Relaxed crystal structures

GdAl35N36 (P3m1), relaxed in r2SCAN:
{"group": "P3m1", "cell": {"a": 9.383, "c": 10.009}, "sites": [["Gd", "1a", 0, 0, -0.0024], ["Al", "1b", "1/3", "2/3", -0.0011], ["Al", "1c", "2/3", "1/3", -0.0001], ["Al", "6e", 0.3371, -0.0021, -0.0004], ["N", "1a", 0, 0, 0.2207], ["N", "1b", "1/3", "2/3", 0.1901], ["N", "1c", "2/3", "1/3", 0.1902], ["N", "6e", 0.3321, -0.0006, 0.1914], ["Al", "3d", 0.1126, -0.1126, 0.2593], ["Al", "3d", 0.4442, -0.4442, 0.2497], ["Al", "3d", 0.7778, -0.7778, 0.2495], ["N", "3d", 0.1128, -0.1128, 0.4482], ["N", "3d", 0.4442, -0.4442, 0.4398], ["N", "3d", 0.7775, -0.7775, 0.4399], ["Al", "1a", 0, 0, 0.501], ["Al", "1b", "1/3", "2/3", 0.5], ["Al", "1c", "2/3", "1/3", 0.5], ["Al", "6e", 0.336, 0.001, 0.5006], ["N", "1a", 0, 0, 0.6971], ["N", "1b", "1/3", "2/3", 0.6911], ["N", "1c", "2/3", "1/3", 0.6912], ["N", "6e", 0.337, 0.0019, 0.6891], ["Al", "3d", 0.1149, -0.1149, 0.7443], ["Al", "3d", 0.4446, -0.4446, 0.7506], ["Al", "3d", 0.7776, -0.7776, 0.75], ["N", "3d", 0.127, -0.127, 0.9302], ["N", "3d", 0.4442, -0.4442, 0.9408], ["N", "3d", 0.7783, -0.7783, 0.9416]]}

Al35CmN36 (P3m1), relaxed in r2SCAN:
{"group": "P3m1", "cell": {"a": 9.383, "c": 10.021}, "sites": [["Cm", "1a", 0, 0, 0.0005], ["Al", "1b", "1/3", "2/3", -0.001], ["Al", "1c", "2/3", "1/3", 0], ["Al", "6e", 0.3371, -0.002, -0.0004], ["N", "1a", 0, 0, 0.2254], ["N", "1b", "1/3", "2/3", 0.19], ["N", "1c", "2/3", "1/3", 0.1902], ["N", "6e", 0.3319, -0.0007, 0.1914], ["Al", "3d", 0.113, -0.113, 0.2605], ["Al", "3d", 0.4441, -0.4441, 0.2498], ["Al", "3d", 0.7779, -0.7779, 0.2496], ["N", "3d", 0.1132, -0.1132, 0.4489], ["N", "3d", 0.4442, -0.4442, 0.4397], ["N", "3d", 0.7775, -0.7775, 0.4398], ["Al", "1a", 0, 0, 0.4998], ["Al", "1b", "1/3", "2/3", 0.5001], ["Al", "1c", "2/3", "1/3", 0.5], ["Al", "6e", 0.3363, 0.0011, 0.5009], ["N", "1a", 0, 0, 0.6957], ["N", "1b", "1/3", "2/3", 0.6911], ["N", "1c", "2/3", "1/3", 0.6911], ["N", "6e", 0.3372, 0.0021, 0.689], ["Al", "3d", 0.1147, -0.1147, 0.7435], ["Al", "3d", 0.4446, -0.4446, 0.7509], ["Al", "3d", 0.7776, -0.7776, 0.75], ["N", "3d", 0.1275, -0.1275, 0.9291], ["N", "3d", 0.4443, -0.4443, 0.9409], ["N", "3d", 0.7782, -0.7782, 0.9416]]}

EuAl35ON35 (P3m1), relaxed in r2SCAN:
{"group": "P3m1", "cell": {"a": 9.37, "c": 10.049}, "sites": [["Eu", "1a", 0, 0, 0.0076], ["Al", "1b", "1/3", "2/3", -0.0014], ["Al", "1c", "2/3", "1/3", -0.0005], ["Al", "6e", 0.3352, -0.0022, -0.0017], ["O", "1a", 0, 0, 0.2375], ["N", "1b", "1/3", "2/3", 0.19], ["N", "1c", "2/3", "1/3", 0.1902], ["N", "6e", 0.3304, -0.0003, 0.1917], ["Al", "3d", 0.1156, -0.1156, 0.2626], ["Al", "3d", 0.4442, -0.4442, 0.2496], ["Al", "3d", 0.7776, -0.7776, 0.2503], ["N", "3d", 0.1124, -0.1124, 0.448], ["N", "3d", 0.4442, -0.4442, 0.4392], ["N", "3d", 0.7775, -0.7775, 0.4397], ["Al", "1a", 0, 0, 0.5052], ["Al", "1b", "1/3", "2/3", 0.501], ["Al", "1c", "2/3", "1/3", 0.501], ["Al", "6e", 0.3366, 0.0014, 0.5019], ["N", "1a", 0, 0, 0.6953], ["N", "1b", "1/3", "2/3", 0.6916], ["N", "1c", "2/3", "1/3", 0.6909], ["N", "6e", 0.3371, 0.002, 0.6888], ["Al", "3d", 0.1144, -0.1144, 0.7465], ["Al", "3d", 0.4447, -0.4447, 0.7522], ["Al", "3d", 0.7777, -0.7777, 0.7506], ["N", "3d", 0.1286, -0.1286, 0.9281], ["N", "3d", 0.4447, -0.4447, 0.9421], ["N", "3d", 0.7778, -0.7778, 0.9415]]}

EuAl35ON35 (P3m1), relaxed in PBE0:
{"group": "P3m1", "cell": {"a": 9.364, "c": 10.029}, "sites": [["Eu", "1a", 0, 0, 0.0079], ["Al", "1b", "1/3", "2/3", -0.0015], ["Al", "1c", "2/3", "1/3", -0.0006], ["Al", "6e", 0.3351, -0.0025, -0.002], ["O", "1a", 0, 0, 0.2386], ["N", "1b", "1/3", "2/3", 0.1901], ["N", "1c", "2/3", "1/3", 0.1903], ["N", "6e", 0.3301, -0.0004, 0.1918], ["Al", "3d", 0.1157, -0.1157, 0.2632], ["Al", "3d", 0.4442, -0.4442, 0.2494], ["Al", "3d", 0.7776, -0.7776, 0.2501], ["N", "3d", 0.1124, -0.1124, 0.4485], ["N", "3d", 0.4442, -0.4442, 0.4391], ["N", "3d", 0.7775, -0.7775, 0.4397], ["Al", "1a", 0, 0, 0.5054], ["Al", "1b", "1/3", "2/3", 0.5008], ["Al", "1c", "2/3", "1/3", 0.5009], ["Al", "6e", 0.3367, 0.0015, 0.502], ["N", "1a", 0, 0, 0.6957], ["N", "1b", "1/3", "2/3", 0.6916], ["N", "1c", "2/3", "1/3", 0.6911], ["N", "6e", 0.3373, 0.0021, 0.6889], ["Al", "3d", 0.1145, -0.1145, 0.7465], ["Al", "3d", 0.4447, -0.4447, 0.7522], ["Al", "3d", 0.7776, -0.7776, 0.7506], ["N", "3d", 0.1291, -0.1291, 0.928], ["N", "3d", 0.4446, -0.4446, 0.9423], ["N", "3d", 0.7779, -0.7779, 0.9418]]}

GdAl34BN36 (P3m1), relaxed in r2SCAN:
{"group": "P3m1", "cell": {"a": 9.336, "c": 10.039}, "sites": [["Gd", "1a", 0, 0, -0.017], ["Al", "1b", "1/3", "2/3", -0.0021], ["Al", "1c", "2/3", "1/3", -0.0008], ["Al", "6e", 0.3374, -0.0025, 0.0008], ["N", "1a", 0, 0, 0.2075], ["N", "1b", "1/3", "2/3", 0.1895], ["N", "1c", "2/3", "1/3", 0.1893], ["N", "6e", 0.3325, -0.0006, 0.1929], ["Al", "3d", 0.1105, -0.1105, 0.2531], ["Al", "3d", 0.4439, -0.4439, 0.2508], ["Al", "3d", 0.7775, -0.7775, 0.2499], ["N", "3d", 0.0973, -0.0973, 0.4462], ["N", "3d", 0.4444, -0.4444, 0.4406], ["N", "3d", 0.7771, -0.7771, 0.4391], ["B", "1a", 0, 0, 0.459], ["Al", "1b", "1/3", "2/3", 0.5021], ["Al", "1c", "2/3", "1/3", 0.5015], ["Al", "6e", 0.3316, 0.0035, 0.5005], ["N", "1a", 0, 0, 0.7244], ["N", "1b", "1/3", "2/3", 0.6915], ["N", "1c", "2/3", "1/3", 0.6917], ["N", "6e", 0.3355, 0.0012, 0.6872], ["Al", "3d", 0.1136, -0.1136, 0.7464], ["Al", "3d", 0.4448, -0.4448, 0.7503], ["Al", "3d", 0.7784, -0.7784, 0.7501], ["N", "3d", 0.1303, -0.1303, 0.932], ["N", "3d", 0.4447, -0.4447, 0.9402], ["N", "3d", 0.7786, -0.7786, 0.9416]]}

Al35BN36 (P3m1), relaxed in r2SCAN:
{"group": "P3m1", "cell": {"a": 9.28, "c": 9.913}, "sites": [["B", "1a", 0, 0, 0.0039], ["Al", "1b", "1/3", "2/3", 0.0006], ["Al", "1c", "2/3", "1/3", 0.0002], ["Al", "6e", 0.33, 0.0017, 0], ["N", "1a", 0, 0, 0.1697], ["N", "1b", "1/3", "2/3", 0.1913], ["N", "1c", "2/3", "1/3", 0.1913], ["N", "6e", 0.3338, 0.0005, 0.1902], ["Al", "3d", 0.11, -0.11, 0.2434], ["Al", "3d", 0.4446, -0.4446, 0.2498], ["Al", "3d", 0.7778, -0.7778, 0.2504], ["N", "3d", 0.1103, -0.1103, 0.436], ["N", "3d", 0.4446, -0.4446, 0.4413], ["N", "3d", 0.778, -0.778, 0.4415], ["Al", "1a", 0, 0, 0.498], ["Al", "1b", "1/3", "2/3", 0.4999], ["Al", "1c", "2/3", "1/3", 0.5], ["Al", "6e", 0.3316, -0.0007, 0.4997], ["N", "1a", 0, 0, 0.6869], ["N", "1b", "1/3", "2/3", 0.6908], ["N", "1c", "2/3", "1/3", 0.6906], ["N", "6e", 0.331, -0.0012, 0.6921], ["Al", "3d", 0.1084, -0.1084, 0.7539], ["Al", "3d", 0.4444, -0.4444, 0.75], ["Al", "3d", 0.7779, -0.7779, 0.7498], ["N", "3d", 0.099, -0.099, 0.9477], ["N", "3d", 0.4447, -0.4447, 0.9413], ["N", "3d", 0.7775, -0.7775, 0.9402]]}

GdGaAl34N36 (P3m1), relaxed in r2SCAN:
{"group": "P3m1", "cell": {"a": 9.389, "c": 10.022}, "sites": [["Gd", "1a", 0, 0, -0.004], ["Al", "1b", "1/3", "2/3", -0.0011], ["Al", "1c", "2/3", "1/3", 0], ["Al", "6e", 0.3375, -0.002, -0.0001], ["N", "1a", 0, 0, 0.2189], ["N", "1b", "1/3", "2/3", 0.1901], ["N", "1c", "2/3", "1/3", 0.1903], ["N", "6e", 0.3326, -0.0004, 0.1912], ["Al", "3d", 0.1126, -0.1126, 0.258], ["Al", "3d", 0.4442, -0.4442, 0.2499], ["Al", "3d", 0.7778, -0.7778, 0.2496], ["N", "3d", 0.1151, -0.1151, 0.4464], ["N", "3d", 0.4442, -0.4442, 0.4398], ["N", "3d", 0.7775, -0.7775, 0.44], ["Ga", "1a", 0, 0, 0.5028], ["Al", "1b", "1/3", "2/3", 0.5], ["Al", "1c", "2/3", "1/3", 0.5001], ["Al", "6e", 0.3367, 0.0011, 0.5007], ["N", "1a", 0, 0, 0.7043], ["N", "1b", "1/3", "2/3", 0.691], ["N", "1c", "2/3", "1/3", 0.6912], ["N", "6e", 0.3368, 0.0019, 0.6891], ["Al", "3d", 0.1155, -0.1155, 0.746], ["Al", "3d", 0.4446, -0.4446, 0.7507], ["Al", "3d", 0.7776, -0.7776, 0.7501], ["N", "3d", 0.1276, -0.1276, 0.9312], ["N", "3d", 0.4442, -0.4442, 0.9407], ["N", "3d", 0.7782, -0.7782, 0.9415]]}

MnAl35ON35 (P3m1), relaxed in r2SCAN:
{"group": "P3m1", "cell": {"a": 9.335, "c": 9.989}, "sites": [["Mn", "1a", 0, 0, -0.0077], ["Al", "1b", "1/3", "2/3", -0.0011], ["Al", "1c", "2/3", "1/3", -0.0007], ["Al", "6e", 0.3335, -0.0005, -0.0008], ["O", "1a", 0, 0, 0.2128], ["N", "1b", "1/3", "2/3", 0.1905], ["N", "1c", "2/3", "1/3", 0.1905], ["N", "6e", 0.3319, 0.0004, 0.1914], ["Al", "3d", 0.1139, -0.1139, 0.2542], ["Al", "3d", 0.4443, -0.4443, 0.2497], ["Al", "3d", 0.7775, -0.7775, 0.2505], ["N", "3d", 0.1111, -0.1111, 0.442], ["N", "3d", 0.4444, -0.4444, 0.44], ["N", "3d", 0.7776, -0.7776, 0.4405], ["Al", "1a", 0, 0, 0.503], ["Al", "1b", "1/3", "2/3", 0.5007], ["Al", "1c", "2/3", "1/3", 0.5008], ["Al", "6e", 0.3344, 0.0005, 0.5008], ["N", "1a", 0, 0, 0.6924], ["N", "1b", "1/3", "2/3", 0.6913], ["N", "1c", "2/3", "1/3", 0.6909], ["N", "6e", 0.3344, 0.0006, 0.6898], ["Al", "3d", 0.1123, -0.1123, 0.7504], ["Al", "3d", 0.4446, -0.4446, 0.7513], ["Al", "3d", 0.7778, -0.7778, 0.7503], ["N", "3d", 0.1196, -0.1196, 0.9369], ["N", "3d", 0.4448, -0.4448, 0.9417], ["N", "3d", 0.7777, -0.7777, 0.941]]}
